Relaxed point defects in Ti2PtAl (I4/mmm)

Each is one defect in a periodic cell, named by the atoms that it adds and removes. Nearby atoms may have rearranged, and its site needn't be the most stable one. Unless it was free, the lattice is the bulk crystal's, which may come from another functional.

One interstitial O atom (Al12OPt12Ti24, net moment 0.8 μB), relaxed in r2SCAN with the lattice free:
49
Lattice="0 -8.8605 0.0013 -6.66 -19.9373 6.4693 0 39.8745 -12.9385" pbc="T T T"
Pt -2.239 22.146 -9.669
Pt -2.205 26.583 -9.68
Al -4.452 17.7 -8.292
Al -4.478 22.162 -8.287
Ti -2.263 19.93 -8.106
Ti -2.252 24.365 -8.124
Ti -6.658 13.27 -6.465
Ti -2.336 13.288 -6.475
Ti -4.492 15.502 -6.472
Ti -2.332 17.717 -6.47
Ti -4.485 19.934 -6.473
Ti -6.658 6.646 -4.793
Ti -2.252 6.638 -4.822
Ti -2.263 11.074 -4.838
Al -4.477 8.842 -4.659
Al -4.453 13.303 -4.651
Ti -6.658 11.07 -4.543
Pt -2.205 4.422 -3.265
Pt -2.239 8.852 -3.275
Pt -4.416 2.208 -3.2
Pt -6.658 4.45 -3.171
Pt -4.45 6.646 -3.211
Pt -6.658 8.835 -3.157
Al -2.203 -2.237 -1.823
Al -2.177 2.224 -1.818
Al -6.658 -2.219 -1.7
Al -6.658 2.215 -1.664
Ti -4.403 4.428 -1.655
Ti -4.393 -0.007 -1.636
Ti -4.319 -6.649 -0.005
Ti -6.658 -4.429 -0.004
Ti -2.163 -4.435 -0.003
Ti -4.324 -2.22 -0.001
Ti -6.658 -0.005 -0.003
Ti -2.171 -0.003 -0.003
Ti -4.403 -13.299 1.647
Ti -4.393 -8.863 1.631
Al -6.658 -11.076 1.662
Al -6.658 -6.64 1.69
Al -2.178 -11.095 1.81
Al -2.202 -6.635 1.818
Pt -6.658 -17.689 3.15
Pt -4.45 -15.516 3.204
Pt -6.658 -13.306 3.165
Pt -4.416 -11.085 3.194
Ti -6.658 -19.925 4.537
Ti -6.658 -15.507 4.786
Ti -6.658 -22.135 6.459
O -6.658 -19.941 6.466
